Relaxed structures from a DFT study of the reaction GeCl2(g) + H* → GeHCl2* (insertion in a surface bond) at a surface Ge atom next to Si on H-covered Si(001)-2×1

They can include metastable forms, forms that only their symmetry keeps from distorting, and reference structures, such as a clean host or a free molecule. Many lattices were held, and may come from another functional. Learned potentials proposed many of the starting structures, and made any amorphous part.

A slab (2 Cl, 2 Ge, 48 H and 111 Si atoms), relaxed in r2SCAN+rVV10 with the first 64 atoms held:
163
Lattice="15.3748 0 0 0 15.3748 0 0 0 25" pbc="T T F"
H 1.922 0.789 6
H 5.766 0.789 6
H 9.609 0.789 6
H 13.453 0.789 6
H 1.922 3.055 6
H 5.766 3.055 6
H 9.609 3.055 6
H 13.453 3.055 6
H 1.922 4.633 6
H 5.766 4.633 6
H 9.609 4.633 6
H 13.453 4.633 6
H 1.922 6.899 6
H 5.766 6.899 6
H 9.609 6.899 6
H 13.453 6.899 6
H 1.922 8.476 6
H 5.766 8.476 6
H 9.609 8.476 6
H 13.453 8.476 6
H 1.922 10.742 6
H 5.766 10.742 6
H 9.609 10.742 6
H 13.453 10.742 6
H 1.922 12.32 6
H 5.766 12.32 6
H 9.609 12.32 6
H 13.453 12.32 6
H 1.922 14.586 6
H 5.766 14.586 6
H 9.609 14.586 6
H 13.453 14.586 6
Si 1.922 1.922 6.968
Si 5.766 1.922 6.968
Si 9.609 1.922 6.968
Si 13.453 1.922 6.968
Si 1.922 5.766 6.968
Si 5.766 5.766 6.968
Si 9.609 5.766 6.968
Si 13.453 5.766 6.968
Si 1.922 9.609 6.968
Si 5.766 9.609 6.968
Si 9.609 9.609 6.968
Si 13.453 9.609 6.968
Si 1.922 13.453 6.968
Si 5.766 13.453 6.968
Si 9.609 13.453 6.968
Si 13.453 13.453 6.968
Si 0 1.922 8.327
Si 3.844 1.922 8.327
Si 7.687 1.922 8.327
Si 11.531 1.922 8.327
Si 0 5.766 8.327
Si 3.844 5.766 8.327
Si 7.687 5.766 8.327
Si 11.531 5.766 8.327
Si 0 9.609 8.327
Si 3.844 9.609 8.327
Si 7.687 9.609 8.327
Si 11.531 9.609 8.327
Si 0 13.453 8.327
Si 3.844 13.453 8.327
Si 7.687 13.453 8.327
Si 11.531 13.453 8.327
Si 3.878 0 9.682
Si 7.653 0 9.683
Si 11.565 0 9.679
Si 15.345 0 9.679
Si 3.877 3.843 9.682
Si 7.65 3.846 9.686
Si 11.561 3.842 9.678
Si 15.347 3.842 9.678
Si 3.878 7.687 9.687
Si 7.649 7.687 9.688
Si 11.556 7.687 9.685
Si 15.346 7.687 9.681
Si 3.877 11.531 9.682
Si 7.651 11.529 9.686
Si 11.561 11.532 9.678
Si 15.347 11.533 9.678
Si 9.611 0 10.949
Si 1.923 0 10.952
Si 1.924 3.844 10.954
Si 9.608 3.843 10.954
Si 1.924 7.687 10.96
Si 9.6 7.688 10.965
Si 1.924 11.531 10.954
Si 9.608 11.532 10.954
Si 5.766 0 11.127
Si 13.455 0 11.114
Si 5.761 3.847 11.131
Si 13.455 3.834 11.106
Si 5.765 7.688 11.139
Si 13.452 7.687 11.113
Si 5.761 11.528 11.131
Si 13.455 11.541 11.106
Si 1.923 1.921 12.265
Si 9.612 1.92 12.265
Si 1.927 5.762 12.271
Si 9.603 5.761 12.28
Si 1.927 9.612 12.271
Si 9.603 9.614 12.28
Si 1.924 13.454 12.265
Si 9.612 13.455 12.265
Si 5.763 1.922 12.53
Si 13.458 1.918 12.513
Si 5.744 5.765 12.546
Si 13.459 5.752 12.494
Si 5.745 9.61 12.547
Si 13.46 9.623 12.494
Si 5.763 13.452 12.531
Si 13.458 13.457 12.513
Si 11.445 5.744 13.741
Si 0.098 5.756 13.74
Si 0.098 9.619 13.74
Si 11.445 9.631 13.741
Si 11.43 13.459 13.75
Si 0.109 1.92 13.754
Si 3.728 1.923 13.765
Si 7.802 1.914 13.76
Si 11.43 1.917 13.75
Si 7.78 5.707 13.778
Si 3.716 5.77 13.795
Si 3.717 9.604 13.796
Si 7.78 9.668 13.78
Si 0.109 13.455 13.754
Si 3.728 13.451 13.765
Si 7.803 13.461 13.76
Si 0.666 7.687 14.947
Ge 8.495 7.687 14.904
Si 10.929 7.687 14.947
Si 0.714 0 14.975
Si 3.121 0 14.979
Si 8.414 0 14.979
Si 10.822 0 14.974
Si 0.705 3.842 14.971
Si 3.111 3.837 14.992
Si 8.427 3.811 15.003
Si 10.832 3.834 14.975
Si 3.061 7.687 14.999
Si 0.704 11.532 14.971
Si 3.11 11.537 14.993
Si 10.834 11.541 14.975
Si 8.429 11.565 15.004
H 0.115 7.687 16.335
H 0.175 -0.001 16.366
H 3.652 0 16.374
H 7.881 0 16.373
H 11.361 0.001 16.365
H 0.157 3.843 16.36
H 3.624 3.813 16.391
H 7.915 3.793 16.401
H 11.378 3.837 16.364
H 3.487 7.686 16.418
H 11.4 7.687 16.363
H 0.157 11.531 16.359
H 11.38 11.54 16.364
H 3.621 11.562 16.392
H 7.919 11.584 16.403
H 8.104 7.688 16.476
Cl 5.77 5.987 17.01
Cl 5.773 9.418 16.957
Ge 6.889 7.715 17.875

A slab (2 Cl, 2 Ge, 48 H and 111 Si atoms), relaxed in r2SCAN+rVV10 with the first 64 atoms held:
163
Lattice="15.3748 0 0 0 15.3748 0 0 0 25" pbc="T T F"
H 1.922 0.789 6
H 5.766 0.789 6
H 9.609 0.789 6
H 13.453 0.789 6
H 1.922 3.055 6
H 5.766 3.055 6
H 9.609 3.055 6
H 13.453 3.055 6
H 1.922 4.633 6
H 5.766 4.633 6
H 9.609 4.633 6
H 13.453 4.633 6
H 1.922 6.899 6
H 5.766 6.899 6
H 9.609 6.899 6
H 13.453 6.899 6
H 1.922 8.476 6
H 5.766 8.476 6
H 9.609 8.476 6
H 13.453 8.476 6
H 1.922 10.742 6
H 5.766 10.742 6
H 9.609 10.742 6
H 13.453 10.742 6
H 1.922 12.32 6
H 5.766 12.32 6
H 9.609 12.32 6
H 13.453 12.32 6
H 1.922 14.586 6
H 5.766 14.586 6
H 9.609 14.586 6
H 13.453 14.586 6
Si 1.922 1.922 6.968
Si 5.766 1.922 6.968
Si 9.609 1.922 6.968
Si 13.453 1.922 6.968
Si 1.922 5.766 6.968
Si 5.766 5.766 6.968
Si 9.609 5.766 6.968
Si 13.453 5.766 6.968
Si 1.922 9.609 6.968
Si 5.766 9.609 6.968
Si 9.609 9.609 6.968
Si 13.453 9.609 6.968
Si 1.922 13.453 6.968
Si 5.766 13.453 6.968
Si 9.609 13.453 6.968
Si 13.453 13.453 6.968
Si 0 1.922 8.327
Si 3.844 1.922 8.327
Si 7.687 1.922 8.327
Si 11.531 1.922 8.327
Si 0 5.766 8.327
Si 3.844 5.766 8.327
Si 7.687 5.766 8.327
Si 11.531 5.766 8.327
Si 0 9.609 8.327
Si 3.844 9.609 8.327
Si 7.687 9.609 8.327
Si 11.531 9.609 8.327
Si 0 13.453 8.327
Si 3.844 13.453 8.327
Si 7.687 13.453 8.327
Si 11.531 13.453 8.327
Si 3.875 0 9.681
Si 7.656 0 9.681
Si 11.568 0 9.68
Si 15.342 0 9.683
Si 3.875 3.843 9.68
Si 7.656 3.844 9.682
Si 11.568 3.843 9.68
Si 15.344 3.844 9.682
Si 3.876 7.688 9.683
Si 7.655 7.687 9.683
Si 11.561 7.688 9.687
Si 15.34 7.687 9.684
Si 3.874 11.531 9.681
Si 7.655 11.53 9.683
Si 11.564 11.531 9.682
Si 15.342 11.531 9.682
Si 9.614 0 10.948
Si 9.615 3.84 10.95
Si 1.922 0 10.954
Si 1.923 3.844 10.955
Si 1.921 7.688 10.955
Si 9.605 7.688 10.963
Si 1.921 11.532 10.955
Si 9.609 11.53 10.955
Si 5.764 0 11.117
Si 13.454 0.001 11.124
Si 5.764 3.84 11.118
Si 13.456 3.841 11.122
Si 5.767 7.688 11.123
Si 13.451 7.687 11.127
Si 5.763 11.534 11.12
Si 13.454 11.534 11.121
Si 1.922 1.922 12.269
Si 9.615 1.919 12.264
Si 1.923 5.766 12.269
Si 9.619 5.758 12.269
Si 1.918 9.609 12.268
Si 9.603 9.612 12.28
Si 1.922 13.454 12.269
Si 9.615 13.456 12.262
Si 5.764 1.919 12.518
Si 13.453 1.922 12.526
Si 5.76 5.762 12.519
Si 13.454 5.76 12.525
Si 5.756 9.613 12.523
Si 13.452 9.614 12.523
Si 5.764 13.456 12.519
Si 13.453 13.454 12.525
Si 7.799 1.914 13.747
Si 7.795 5.721 13.742
Si 7.8 13.465 13.745
Si 0.111 1.922 13.762
Si 3.735 1.921 13.759
Si 11.42 1.924 13.764
Si 0.111 5.764 13.762
Si 3.733 5.765 13.765
Si 11.426 5.754 13.771
Si 0.108 9.612 13.763
Si 3.727 9.612 13.763
Si 11.423 9.62 13.765
Si 7.78 9.657 13.768
Si 0.11 13.454 13.762
Si 3.734 13.455 13.76
Si 11.421 13.454 13.762
Si 0.72 0 14.98
Si 3.127 0.001 14.979
Si 8.404 0.002 14.973
Si 10.811 0.001 14.979
Si 0.72 3.843 14.98
Si 3.127 3.841 14.98
Si 8.4 3.818 14.984
Si 10.808 3.837 14.996
Si 0.715 7.688 14.979
Si 3.123 7.689 14.981
Ge 8.421 7.685 14.968
Si 10.868 7.69 14.984
Si 0.718 11.533 14.98
Si 3.125 11.536 14.981
Si 10.81 11.539 14.989
Si 8.401 11.566 14.991
H 0.186 0 16.374
H 3.663 0.001 16.372
H 7.861 0 16.362
H 11.343 0 16.373
H 0.187 3.844 16.374
H 3.662 3.84 16.373
H 7.831 3.801 16.361
H 11.346 3.833 16.387
H 0.179 7.686 16.371
H 3.659 7.691 16.375
H 11.371 7.698 16.387
H 0.184 11.532 16.374
H 3.658 11.536 16.374
H 11.346 11.539 16.381
H 7.85 11.6 16.372
Ge 7.678 7.45 17.258
H 6.268 6.938 17.571
Cl 9.027 6.039 18.204
Cl 7.892 9.301 18.356

A slab (2 Cl, 2 Ge, 48 H and 111 Si atoms), relaxed in r2SCAN+rVV10 with the first 64 atoms held:
163
Lattice="15.3748 0 0 0 15.3748 0 0 0 25" pbc="T T F"
H 1.922 0.789 6
H 5.766 0.789 6
H 9.609 0.789 6
H 13.453 0.789 6
H 1.922 3.055 6
H 5.766 3.055 6
H 9.609 3.055 6
H 13.453 3.055 6
H 1.922 4.633 6
H 5.766 4.633 6
H 9.609 4.633 6
H 13.453 4.633 6
H 1.922 6.899 6
H 5.766 6.899 6
H 9.609 6.899 6
H 13.453 6.899 6
H 1.922 8.476 6
H 5.766 8.476 6
H 9.609 8.476 6
H 13.453 8.476 6
H 1.922 10.742 6
H 5.766 10.742 6
H 9.609 10.742 6
H 13.453 10.742 6
H 1.922 12.32 6
H 5.766 12.32 6
H 9.609 12.32 6
H 13.453 12.32 6
H 1.922 14.586 6
H 5.766 14.586 6
H 9.609 14.586 6
H 13.453 14.586 6
Si 1.922 1.922 6.968
Si 5.766 1.922 6.968
Si 9.609 1.922 6.968
Si 13.453 1.922 6.968
Si 1.922 5.766 6.968
Si 5.766 5.766 6.968
Si 9.609 5.766 6.968
Si 13.453 5.766 6.968
Si 1.922 9.609 6.968
Si 5.766 9.609 6.968
Si 9.609 9.609 6.968
Si 13.453 9.609 6.968
Si 1.922 13.453 6.968
Si 5.766 13.453 6.968
Si 9.609 13.453 6.968
Si 13.453 13.453 6.968
Si 0 1.922 8.327
Si 3.844 1.922 8.327
Si 7.687 1.922 8.327
Si 11.531 1.922 8.327
Si 0 5.766 8.327
Si 3.844 5.766 8.327
Si 7.687 5.766 8.327
Si 11.531 5.766 8.327
Si 0 9.609 8.327
Si 3.844 9.609 8.327
Si 7.687 9.609 8.327
Si 11.531 9.609 8.327
Si 0 13.453 8.327
Si 3.844 13.453 8.327
Si 7.687 13.453 8.327
Si 11.531 13.453 8.327
Si 3.878 0 9.682
Si 7.653 0 9.683
Si 11.566 0 9.679
Si 15.345 0 9.679
Si 3.878 3.844 9.682
Si 7.651 3.845 9.686
Si 11.562 3.843 9.679
Si 15.347 3.842 9.678
Si 3.878 7.687 9.688
Si 7.65 7.687 9.688
Si 11.558 7.687 9.685
Si 15.346 7.687 9.681
Si 3.878 11.531 9.683
Si 7.651 11.529 9.686
Si 11.562 11.532 9.679
Si 15.348 11.533 9.677
Si 9.611 -0.001 10.949
Si 1.923 -0.001 10.952
Si 1.924 3.845 10.954
Si 9.608 3.842 10.955
Si 1.924 7.687 10.959
Si 9.602 7.687 10.963
Si 1.924 11.53 10.954
Si 9.608 11.531 10.954
Si 5.766 0 11.127
Si 13.456 0 11.114
Si 5.762 3.846 11.131
Si 13.456 3.834 11.106
Si 5.766 7.686 11.139
Si 13.453 7.687 11.113
Si 5.762 11.528 11.131
Si 13.456 11.541 11.105
Si 1.923 1.921 12.263
Si 9.612 1.919 12.264
Si 1.927 5.763 12.272
Si 9.604 5.762 12.279
Si 1.927 9.611 12.272
Si 9.605 9.612 12.278
Si 1.924 13.453 12.265
Si 9.613 13.455 12.264
Si 5.763 1.922 12.53
Si 13.459 1.917 12.512
Si 5.746 5.765 12.546
Si 13.461 5.752 12.494
Si 5.746 9.608 12.545
Si 13.461 9.623 12.493
Si 5.764 13.451 12.53
Si 13.459 13.456 12.513
Si 11.431 1.916 13.749
Si 11.446 5.744 13.74
Si 0.098 5.756 13.742
Si 0.098 9.618 13.741
Si 11.447 9.631 13.739
Si 11.431 13.458 13.749
Si 0.11 1.918 13.753
Si 3.728 1.923 13.763
Si 7.802 1.913 13.758
Si 7.782 5.708 13.778
Si 3.718 5.769 13.795
Si 3.718 9.603 13.795
Si 7.782 9.666 13.776
Si 3.729 13.45 13.765
Si 0.11 13.454 13.754
Si 7.803 13.46 13.758
Si 0.667 7.687 14.95
Ge 8.5 7.687 14.903
Si 10.935 7.688 14.945
Si 0.715 -0.001 14.974
Si 3.122 -0.001 14.978
Si 8.415 -0.001 14.978
Si 10.822 0 14.973
Si 0.705 3.841 14.971
Si 3.111 3.836 14.991
Si 8.429 3.808 15
Si 10.833 3.833 14.973
Si 3.063 7.686 15
Si 0.706 11.532 14.971
Si 3.111 11.536 14.992
Si 10.833 11.541 14.974
Si 8.429 11.564 15
H 0.118 7.686 16.338
H 0.176 -0.001 16.366
H 3.653 0 16.373
H 11.361 0.002 16.365
H 0.158 3.841 16.36
H 3.625 3.811 16.389
H 7.919 3.788 16.398
H 11.377 3.837 16.363
H 3.489 7.685 16.419
H 11.412 7.689 16.359
H 0.158 11.532 16.36
H 11.377 11.536 16.364
H 3.625 11.561 16.39
H 7.916 11.581 16.397
H 7.881 15.373 16.371
H 8.11 7.692 16.476
Cl 5.779 5.965 16.955
Cl 5.768 9.402 16.965
Ge 6.881 7.685 17.863

A slab (2 Cl, 2 Ge, 48 H and 111 Si atoms), relaxed in r2SCAN+rVV10 with the first 64 atoms held:
163
Lattice="15.3748 0 0 0 15.3748 0 0 0 25" pbc="T T F"
H 1.922 0.789 6
H 5.766 0.789 6
H 9.609 0.789 6
H 13.453 0.789 6
H 1.922 3.055 6
H 5.766 3.055 6
H 9.609 3.055 6
H 13.453 3.055 6
H 1.922 4.633 6
H 5.766 4.633 6
H 9.609 4.633 6
H 13.453 4.633 6
H 1.922 6.899 6
H 5.766 6.899 6
H 9.609 6.899 6
H 13.453 6.899 6
H 1.922 8.476 6
H 5.766 8.476 6
H 9.609 8.476 6
H 13.453 8.476 6
H 1.922 10.742 6
H 5.766 10.742 6
H 9.609 10.742 6
H 13.453 10.742 6
H 1.922 12.32 6
H 5.766 12.32 6
H 9.609 12.32 6
H 13.453 12.32 6
H 1.922 14.586 6
H 5.766 14.586 6
H 9.609 14.586 6
H 13.453 14.586 6
Si 1.922 1.922 6.968
Si 5.766 1.922 6.968
Si 9.609 1.922 6.968
Si 13.453 1.922 6.968
Si 1.922 5.766 6.968
Si 5.766 5.766 6.968
Si 9.609 5.766 6.968
Si 13.453 5.766 6.968
Si 1.922 9.609 6.968
Si 5.766 9.609 6.968
Si 9.609 9.609 6.968
Si 13.453 9.609 6.968
Si 1.922 13.453 6.968
Si 5.766 13.453 6.968
Si 9.609 13.453 6.968
Si 13.453 13.453 6.968
Si 0 1.922 8.327
Si 3.844 1.922 8.327
Si 7.687 1.922 8.327
Si 11.531 1.922 8.327
Si 0 5.766 8.327
Si 3.844 5.766 8.327
Si 7.687 5.766 8.327
Si 11.531 5.766 8.327
Si 0 9.609 8.327
Si 3.844 9.609 8.327
Si 7.687 9.609 8.327
Si 11.531 9.609 8.327
Si 0 13.453 8.327
Si 3.844 13.453 8.327
Si 7.687 13.453 8.327
Si 11.531 13.453 8.327
Si 3.876 0 9.682
Si 7.655 0 9.682
Si 11.565 0 9.681
Si 15.342 0 9.682
Si 3.875 3.843 9.681
Si 7.655 3.844 9.682
Si 11.565 3.844 9.682
Si 15.343 3.843 9.681
Si 3.877 7.687 9.684
Si 7.656 7.687 9.684
Si 11.562 7.687 9.686
Si 15.34 7.687 9.683
Si 3.876 11.531 9.681
Si 7.655 11.53 9.683
Si 11.566 11.531 9.681
Si 15.343 11.532 9.681
Si 1.922 -0.001 10.954
Si 9.611 -0.001 10.951
Si 1.922 3.843 10.954
Si 9.611 3.841 10.953
Si 1.92 7.687 10.954
Si 9.607 7.687 10.963
Si 1.922 11.532 10.953
Si 9.611 11.532 10.953
Si 5.765 0 11.121
Si 13.453 0 11.122
Si 5.764 3.839 11.119
Si 13.455 3.84 11.12
Si 5.768 7.686 11.125
Si 13.451 7.686 11.126
Si 5.764 11.535 11.12
Si 13.456 11.534 11.12
Si 1.922 1.921 12.267
Si 9.611 1.919 12.266
Si 1.919 5.765 12.267
Si 9.615 5.76 12.275
Si 1.919 9.609 12.267
Si 9.614 9.612 12.275
Si 1.922 13.453 12.268
Si 9.612 13.453 12.266
Si 5.765 1.92 12.523
Si 13.452 1.921 12.523
Si 5.758 5.76 12.521
Si 13.454 5.759 12.522
Si 5.757 9.613 12.521
Si 13.454 9.614 12.521
Si 5.765 13.454 12.523
Si 13.452 13.453 12.523
Si 0.11 1.92 13.759
Si 3.733 1.921 13.76
Si 7.799 1.915 13.755
Si 11.421 1.923 13.761
Si 7.788 5.711 13.755
Si 0.109 5.763 13.762
Si 3.729 5.764 13.761
Si 11.429 5.752 13.769
Si 0.109 9.61 13.761
Si 3.729 9.611 13.762
Si 11.429 9.621 13.768
Si 7.787 9.662 13.756
Si 11.421 13.45 13.761
Si 0.11 13.453 13.76
Si 3.734 13.453 13.761
Si 7.8 13.457 13.755
Ge 8.452 7.687 14.931
Si 0.717 -0.001 14.978
Si 3.125 0 14.979
Si 8.408 -0.001 14.975
Si 10.815 -0.001 14.976
Si 0.717 3.841 14.979
Si 3.125 3.842 14.98
Si 8.409 3.815 14.999
Si 10.817 3.834 14.999
Si 0.715 7.687 14.978
Si 3.123 7.687 14.978
Si 10.899 7.687 14.994
Si 0.716 11.531 14.979
Si 3.124 11.533 14.981
Si 10.818 11.537 14.999
Si 8.409 11.558 15
H 0.183 -0.001 16.371
H 3.66 0 16.372
H 11.348 0.001 16.37
H 0.183 3.842 16.372
H 3.662 3.844 16.372
H 7.844 3.806 16.377
H 11.366 3.819 16.384
H 0.182 7.686 16.372
H 3.658 7.687 16.372
H 7.817 7.681 16.416
H 11.438 7.688 16.376
H 0.181 11.531 16.372
H 3.66 11.531 16.374
H 7.844 11.565 16.378
H 11.365 11.551 16.385
H 7.869 15.372 16.367
Cl 9.608 5.966 18.125
Cl 9.592 9.378 18.148
Ge 8.178 7.665 18.293

A slab (2 Cl, 2 Ge, 48 H and 111 Si atoms), relaxed in r2SCAN+rVV10 with the first 64 atoms held:
163
Lattice="15.3748 0 0 0 15.3748 0 0 0 25" pbc="T T F"
H 1.922 0.789 6
H 5.766 0.789 6
H 9.609 0.789 6
H 13.453 0.789 6
H 1.922 3.055 6
H 5.766 3.055 6
H 9.609 3.055 6
H 13.453 3.055 6
H 1.922 4.633 6
H 5.766 4.633 6
H 9.609 4.633 6
H 13.453 4.633 6
H 1.922 6.899 6
H 5.766 6.899 6
H 9.609 6.899 6
H 13.453 6.899 6
H 1.922 8.476 6
H 5.766 8.476 6
H 9.609 8.476 6
H 13.453 8.476 6
H 1.922 10.742 6
H 5.766 10.742 6
H 9.609 10.742 6
H 13.453 10.742 6
H 1.922 12.32 6
H 5.766 12.32 6
H 9.609 12.32 6
H 13.453 12.32 6
H 1.922 14.586 6
H 5.766 14.586 6
H 9.609 14.586 6
H 13.453 14.586 6
Si 1.922 1.922 6.968
Si 5.766 1.922 6.968
Si 9.609 1.922 6.968
Si 13.453 1.922 6.968
Si 1.922 5.766 6.968
Si 5.766 5.766 6.968
Si 9.609 5.766 6.968
Si 13.453 5.766 6.968
Si 1.922 9.609 6.968
Si 5.766 9.609 6.968
Si 9.609 9.609 6.968
Si 13.453 9.609 6.968
Si 1.922 13.453 6.968
Si 5.766 13.453 6.968
Si 9.609 13.453 6.968
Si 13.453 13.453 6.968
Si 0 1.922 8.327
Si 3.844 1.922 8.327
Si 7.687 1.922 8.327
Si 11.531 1.922 8.327
Si 0 5.766 8.327
Si 3.844 5.766 8.327
Si 7.687 5.766 8.327
Si 11.531 5.766 8.327
Si 0 9.609 8.327
Si 3.844 9.609 8.327
Si 7.687 9.609 8.327
Si 11.531 9.609 8.327
Si 0 13.453 8.327
Si 3.844 13.453 8.327
Si 7.687 13.453 8.327
Si 11.531 13.453 8.327
Si 3.879 -0.001 9.684
Si 7.651 -0.001 9.685
Si 11.562 0.001 9.678
Si 15.345 0.001 9.678
Si 3.878 3.843 9.683
Si 7.654 3.844 9.684
Si 11.563 3.844 9.681
Si 15.344 3.844 9.681
Si 3.879 7.688 9.685
Si 7.651 7.688 9.685
Si 11.559 7.686 9.68
Si 15.343 7.686 9.678
Si 3.878 11.532 9.685
Si 7.654 11.531 9.686
Si 11.562 11.531 9.68
Si 15.345 11.532 9.68
Si 1.923 0.002 10.952
Si 9.608 0.002 10.952
Si 1.923 3.844 10.953
Si 9.61 3.845 10.955
Si 1.922 7.685 10.952
Si 9.606 7.685 10.956
Si 1.923 11.532 10.956
Si 9.61 11.531 10.958
Si 13.453 0.01 11.108
Si 5.765 3.843 11.127
Si 13.454 3.844 11.116
Si 5.766 7.691 11.134
Si 13.452 7.678 11.11
Si 5.765 11.533 11.132
Si 13.454 11.533 11.112
Si 5.765 15.371 11.133
Si 1.922 1.923 12.267
Si 9.609 1.922 12.267
Si 1.922 5.765 12.268
Si 9.607 5.765 12.273
Si 1.917 9.606 12.266
Si 9.613 9.607 12.271
Si 1.92 13.456 12.268
Si 9.613 13.456 12.268
Si 5.765 1.92 12.531
Si 13.453 1.925 12.516
Si 5.763 5.765 12.532
Si 13.453 5.761 12.517
Si 5.764 9.617 12.541
Si 13.454 9.6 12.496
Si 5.766 13.449 12.544
Si 13.454 13.465 12.496
Si 0.093 9.595 13.743
Si 11.441 9.597 13.746
Si 0.093 13.469 13.743
Si 11.439 13.47 13.743
Si 0.107 1.925 13.755
Si 3.729 1.921 13.764
Si 7.801 1.915 13.763
Si 11.425 1.925 13.754
Si 7.796 5.747 13.765
Si 0.107 5.763 13.757
Si 3.729 5.767 13.766
Si 11.426 5.762 13.759
Si 3.722 9.599 13.77
Si 7.805 9.619 13.769
Si 3.724 13.467 13.776
Si 7.809 13.471 13.775
Si 3.045 11.531 14.938
Si 8.485 11.541 14.941
Si 0.706 0.005 14.976
Si 3.111 0.01 14.997
Si 8.421 0.01 14.997
Si 10.826 0.005 14.976
Si 0.714 3.844 14.977
Si 3.122 3.844 14.982
Si 8.408 3.832 14.983
Si 10.816 3.841 14.979
Si 0.707 7.684 14.977
Si 3.114 7.681 14.995
Ge 8.412 7.682 15.036
Si 10.859 7.685 14.987
Si 0.641 11.533 14.951
Si 10.889 11.535 14.954
Ge 5.761 11.523 16.136
H 0.159 -0.001 16.364
H 3.632 0.02 16.392
H 7.898 0.017 16.391
H 11.374 0.001 16.364
H 0.175 3.843 16.368
H 3.653 3.842 16.376
H 7.876 3.832 16.377
H 11.355 3.838 16.37
H 0.161 7.689 16.366
H 3.64 7.681 16.388
H 11.416 7.689 16.37
H 0.131 11.532 16.353
H 3.471 11.525 16.387
H 8.059 11.532 16.39
H 11.397 11.536 16.356
H 7.868 7.683 16.47
Cl 5.759 13.291 17.475
Cl 5.755 9.858 17.598
